Relaxed structures: P63/mmc Mo2GaC(0001) on Immm K2PtS2(011)

8 cells of Mo2GaC(0001) on 3 of K2PtS2(011), with [11-20] along [11-1]; the film is strained by +0.5% and −2.1% in the plane and +1.1% along its normal. The learned potential PET-MAD placed the film on the substrate, for up to three pairs of terminations. DFT then relaxed up to 6 Å on each side of the interface, with the rest of the substrate held and the rest of the film rigid, and the same atoms of each slab alone.

The interface (16 C, 16 Ga, 24 K, 32 Mo, 12 Pt and 24 S atoms), relaxed in r2SCAN+rVV10:
124
Lattice="1.8051 5.8401 0 -9.0253 5.8401 0 0 0 48" pbc="T T F"
K -0.001 1.288 7.286
K -5.416 7.128 7.286
K -1.806 7.128 7.286
S -5.419 3.858 7.652
S -1.809 3.858 7.652
S -7.224 9.698 7.652
Pt -7.226 4.74 8.897
Pt -3.615 4.74 8.897
Pt -0.005 4.74 8.897
S -5.419 5.673 10.122
S -1.809 5.673 10.122
S -7.224 11.513 10.122
K -1.806 2.476 10.654
K -7.221 8.316 10.654
K -3.611 8.316 10.654
K -7.22 5.433 12.774
K -3.61 5.433 12.774
K 0 5.433 12.774
S 0 2.225 13.28
S -5.415 8.065 13.28
S -1.805 8.065 13.28
Pt -1.805 3.152 14.504
Pt -7.22 8.993 14.504
Pt -3.61 8.993 14.504
S -3.61 4.08 15.727
S 0 4.08 15.727
S -5.415 9.92 15.727
K 0 0.871 16.233
K -5.415 6.712 16.233
K -1.805 6.712 16.233
K -5.415 3.857 18.397
K -1.805 3.857 18.397
K -7.22 9.697 18.397
S -7.22 6.489 18.903
S -3.61 6.489 18.903
S 0 6.489 18.903
Pt 0 1.576 20.127
Pt -5.415 7.416 20.127
Pt -1.805 7.416 20.127
S -1.805 2.504 21.351
S -7.22 8.344 21.351
S -3.61 8.344 21.351
K -7.22 5.135 21.857
K -3.61 5.135 21.857
K 0 5.135 21.857
K -1.853 7.913 23.843
K 0.004 2.206 23.856
K -5.422 8.138 23.873
S -7.171 10.815 24.514
S -1.936 4.779 24.632
S -5.342 5.123 24.648
Pt -0.046 5.305 26.009
Pt -7.225 5.517 26.075
Pt -3.556 5.457 26.3
K -2.031 2.432 26.76
K -7.418 8.596 26.751
K -3.724 8.697 26.813
S 1.755 5.765 27.587
S -5.551 6.234 27.714
S -1.657 5.352 27.754
Mo -3.639 5.796 29.631
Mo 0.33 1.373 29.651
Mo -1.646 3.754 29.679
Mo 1.352 4.448 29.681
Mo -6.521 5.115 29.699
Mo -0.823 6.513 29.713
Mo -5.712 7.919 29.674
Mo -2.788 8.761 29.83
C -7.39 8.492 30.748
C -1.293 1.955 30.765
C -3.281 4.154 30.882
C -0.341 4.859 30.865
C -8.234 5.59 30.858
C -5.316 6.302 30.875
C -2.428 7.018 30.879
C -4.473 9.2 30.853
Mo -2.905 2.427 32.044
Mo 0.013 3.137 31.984
Mo -4.965 4.613 32.05
Mo 0.92 6.092 32.035
Mo -7 6.822 32.042
Mo -6.1 9.696 32.006
Mo -2.015 5.346 32.078
Mo -4.081 7.517 32.062
Ga 0.364 1.439 34.141
Ga -1.666 3.629 34.141
Ga 1.267 4.359 34.141
Ga -6.63 5.089 34.141
Ga -3.697 5.819 34.141
Ga -0.764 6.549 34.141
Ga -5.728 8.009 34.141
Ga -2.795 8.739 34.141
Mo -2.934 2.416 36.253
Mo -0.001 3.146 36.253
Mo -4.964 4.606 36.253
Mo -2.031 5.336 36.253
Mo 0.902 6.066 36.253
Mo -6.995 6.796 36.253
Mo -4.062 7.526 36.253
Mo -6.093 9.716 36.253
C -1.27 1.935 37.452
C -3.301 4.125 37.452
C -0.368 4.855 37.452
C -8.265 5.585 37.452
C -5.332 6.315 37.452
C -2.399 7.045 37.452
C -7.362 8.505 37.452
C -4.429 9.235 37.452
Mo 0.4 1.453 38.632
Mo -1.631 3.643 38.632
Mo 1.302 4.373 38.632
Mo -6.595 5.103 38.632
Mo -3.662 5.833 38.632
Mo -0.729 6.563 38.632
Mo -5.693 8.023 38.632
Mo -2.759 8.753 38.632
Ga -2.918 2.426 40.731
Ga 0.015 3.156 40.731
Ga -4.949 4.616 40.731
Ga -2.016 5.346 40.731
Ga 0.917 6.076 40.731
Ga -6.98 6.806 40.731
Ga -4.047 7.536 40.731
Ga -6.077 9.726 40.731

The strained slab of P63/mmc Mo2GaC(0001) alone (16 C, 16 Ga and 32 Mo atoms), relaxed in r2SCAN+rVV10:
64
Lattice="1.8051 5.8401 0 -9.0253 5.8401 0 0 0 25.6" pbc="T T F"
Mo 0.36 1.385 7.32
Mo -1.671 3.576 7.32
Mo 1.262 4.306 7.32
Mo -6.635 5.036 7.32
Mo -3.702 5.766 7.32
Mo -0.768 6.496 7.32
Mo -5.732 7.956 7.32
Mo -2.799 8.686 7.32
C -1.301 1.875 8.434
C -3.332 4.065 8.434
C -0.398 4.795 8.434
C -8.296 5.525 8.434
C -5.362 6.255 8.434
C -2.429 6.985 8.434
C -7.393 8.445 8.434
C -4.46 9.175 8.434
Mo -2.956 2.369 9.641
Mo -0.023 3.099 9.641
Mo -4.987 4.559 9.641
Mo -2.054 5.289 9.641
Mo 0.88 6.019 9.641
Mo -7.018 6.749 9.641
Mo -4.084 7.479 9.641
Mo -6.115 9.669 9.641
Ga 0.336 1.382 11.74
Ga -1.695 3.572 11.74
Ga 1.238 4.302 11.74
Ga -6.659 5.032 11.74
Ga -3.726 5.762 11.74
Ga -0.793 6.492 11.74
Ga -5.757 7.952 11.74
Ga -2.823 8.682 11.74
Mo -2.962 2.359 13.852
Mo -0.029 3.089 13.852
Mo -4.993 4.55 13.852
Mo -2.06 5.28 13.852
Mo 0.873 6.01 13.852
Mo -7.024 6.74 13.852
Mo -4.091 7.47 13.852
Mo -6.121 9.66 13.852
C -1.299 1.878 15.052
C -3.33 4.068 15.052
C -0.397 4.798 15.052
C -8.294 5.528 15.052
C -5.361 6.258 15.052
C -2.427 6.988 15.052
C -7.391 8.448 15.052
C -4.458 9.178 15.052
Mo 0.371 1.397 16.231
Mo -1.66 3.587 16.231
Mo 1.273 4.317 16.231
Mo -6.624 5.047 16.231
Mo -3.691 5.777 16.231
Mo -0.758 6.507 16.231
Mo -5.721 7.967 16.231
Mo -2.788 8.697 16.231
Ga -2.947 2.37 18.33
Ga -0.014 3.1 18.33
Ga -4.978 4.56 18.33
Ga -2.045 5.29 18.33
Ga 0.888 6.02 18.33
Ga -7.009 6.75 18.33
Ga -4.075 7.48 18.33
Ga -6.106 9.67 18.33

The interface (16 C, 16 Ga, 24 K, 32 Mo, 12 Pt and 24 S atoms), relaxed in r2SCAN+rVV10:
124
Lattice="1.8051 5.8401 0 -9.0253 5.8401 0 0 0 48" pbc="T T F"
K -0.001 1.288 7.195
K -5.416 7.128 7.195
K -1.806 7.128 7.195
S -5.419 3.858 7.561
S -1.809 3.858 7.561
S -7.224 9.698 7.561
Pt -7.226 4.74 8.805
Pt -3.615 4.74 8.805
Pt -0.005 4.74 8.805
S -5.419 5.673 10.03
S -1.809 5.673 10.03
S -7.224 11.513 10.03
K -1.806 2.476 10.563
K -7.221 8.316 10.563
K -3.611 8.316 10.563
K -7.22 5.433 12.683
K -3.61 5.433 12.683
K 0 5.433 12.683
S 0 2.225 13.189
S -5.415 8.065 13.189
S -1.805 8.065 13.189
Pt -1.805 3.152 14.412
Pt -7.22 8.993 14.412
Pt -3.61 8.993 14.412
S -3.61 4.08 15.636
S 0 4.08 15.636
S -5.415 9.92 15.636
K 0 0.871 16.142
K -5.415 6.712 16.142
K -1.805 6.712 16.142
K -5.415 3.857 18.306
K -1.805 3.857 18.306
K -7.22 9.697 18.306
S -7.22 6.489 18.812
S -3.61 6.489 18.812
S 0 6.489 18.812
Pt 0 1.576 20.036
Pt -5.415 7.416 20.036
Pt -1.805 7.416 20.036
S -1.805 2.504 21.259
S -7.22 8.344 21.259
S -3.61 8.344 21.259
K -7.22 5.135 21.765
K -3.61 5.135 21.765
K 0 5.135 21.765
K -1.806 8.053 23.845
K 0.021 2.196 23.851
K -5.412 8.079 23.875
S -5.418 4.999 24.417
S -1.819 4.957 24.403
S -7.203 10.765 24.392
Pt -7.228 5.699 25.799
Pt -3.603 5.698 25.82
Pt 0.002 5.674 25.768
K -1.718 3.148 26.899
K -3.539 9.001 26.935
K -7.136 9.01 27.013
S -0.023 0.548 27.157
S -1.771 6.348 27.191
S -5.456 6.468 27.163
Ga 1.684 5.899 29.62
Ga 0.44 3.358 29.737
Ga -1.464 5.303 29.666
Ga -6.172 6.583 29.733
Ga -5.273 9.597 29.713
Ga -2.356 2.458 29.844
Ga -4.144 4.341 29.795
Ga -3.383 7.542 29.836
Mo -7.978 7.178 31.708
Mo -0.079 6.423 31.755
Mo -7.046 10.107 31.826
Mo -5.88 4.967 31.874
Mo -2.984 5.706 31.88
Mo -5.05 7.889 31.884
Mo -3.916 2.791 32.013
Mo -1.015 3.542 31.952
C -0.589 1.792 32.975
C 0.315 4.76 33.02
C -7.596 5.501 32.977
C -6.719 8.382 32.99
C -2.646 4.029 33.136
C -4.665 6.201 33.07
C -1.71 6.9 33.066
C -3.792 9.112 33.1
Mo 0.681 3.02 34.197
Mo 1.586 5.969 34.19
Mo -6.357 6.682 34.224
Mo -5.448 9.619 34.221
Mo -2.237 2.272 34.251
Mo -4.307 4.507 34.279
Mo -1.332 5.237 34.251
Mo -3.408 7.399 34.272
Ga -3.933 2.787 36.338
Ga -1 3.518 36.338
Ga -5.963 4.978 36.338
Ga -3.03 5.708 36.338
Ga -0.097 6.438 36.338
Ga -7.994 7.168 36.338
Ga -5.061 7.898 36.338
Ga -7.092 10.088 36.338
Mo -2.264 2.298 38.435
Mo 0.669 3.028 38.435
Mo -4.295 4.488 38.435
Mo -1.361 5.219 38.435
Mo 1.572 5.949 38.435
Mo -6.325 6.679 38.435
Mo -3.392 7.409 38.435
Mo -5.423 9.599 38.435
C -0.607 1.81 39.682
C -2.637 4 39.682
C 0.296 4.73 39.682
C -7.601 5.46 39.682
C -4.668 6.19 39.682
C -1.735 6.92 39.682
C -6.699 8.38 39.682
C -3.766 9.11 39.682
Mo -3.913 2.787 40.806
Mo -0.979 3.517 40.806
Mo -5.943 4.977 40.806
Mo -3.01 5.707 40.806
Mo -0.077 6.437 40.806
Mo -7.974 7.167 40.806
Mo -5.041 7.897 40.806
Mo -7.071 10.087 40.806

The strained slab of P63/mmc Mo2GaC(0001) alone (16 C, 16 Ga and 32 Mo atoms), relaxed in r2SCAN+rVV10:
64
Lattice="1.8051 5.8401 0 -9.0253 5.8401 0 0 0 25.6" pbc="T T F"
Ga -2.213 2.3 7.243
Ga 0.721 3.03 7.243
Ga -4.243 4.49 7.243
Ga -1.31 5.22 7.243
Ga 1.623 5.95 7.243
Ga -6.274 6.68 7.243
Ga -3.341 7.41 7.243
Ga -5.372 9.6 7.243
Mo -3.896 2.777 9.392
Mo -0.963 3.507 9.392
Mo -5.927 4.967 9.392
Mo -2.993 5.697 9.392
Mo -0.06 6.427 9.392
Mo -7.957 7.157 9.392
Mo -5.024 7.887 9.392
Mo -7.055 10.077 9.392
C -0.593 1.801 10.572
C -2.624 3.991 10.572
C 0.309 4.721 10.572
C -7.588 5.451 10.572
C -4.654 6.181 10.572
C -1.721 6.911 10.572
C -6.685 8.371 10.572
C -3.752 9.101 10.572
Mo -2.251 2.284 11.76
Mo 0.683 3.014 11.76
Mo -4.281 4.474 11.76
Mo -1.348 5.204 11.76
Mo 1.585 5.934 11.76
Mo -6.312 6.664 11.76
Mo -3.379 7.394 11.76
Mo -5.409 9.584 11.76
Ga -3.922 2.77 13.861
Ga -0.988 3.5 13.861
Ga -5.952 4.96 13.861
Ga -3.019 5.69 13.861
Ga -0.086 6.42 13.861
Ga -7.983 7.15 13.861
Ga -5.05 7.88 13.861
Ga -7.08 10.07 13.861
Mo -2.253 2.281 15.958
Mo 0.681 3.011 15.958
Mo -4.283 4.471 15.958
Mo -1.35 5.201 15.958
Mo 1.583 5.931 15.958
Mo -6.314 6.661 15.958
Mo -3.381 7.391 15.958
Mo -5.411 9.581 15.958
C -0.596 1.792 17.204
C -2.626 3.982 17.204
C 0.307 4.712 17.204
C -7.59 5.442 17.204
C -4.657 6.172 17.204
C -1.724 6.902 17.204
C -6.688 8.362 17.204
C -3.754 9.092 17.204
Mo -3.901 2.769 18.328
Mo -0.968 3.499 18.328
Mo -5.932 4.959 18.328
Mo -2.999 5.689 18.328
Mo -0.065 6.419 18.328
Mo -7.963 7.149 18.328
Mo -5.029 7.879 18.328
Mo -7.06 10.069 18.328
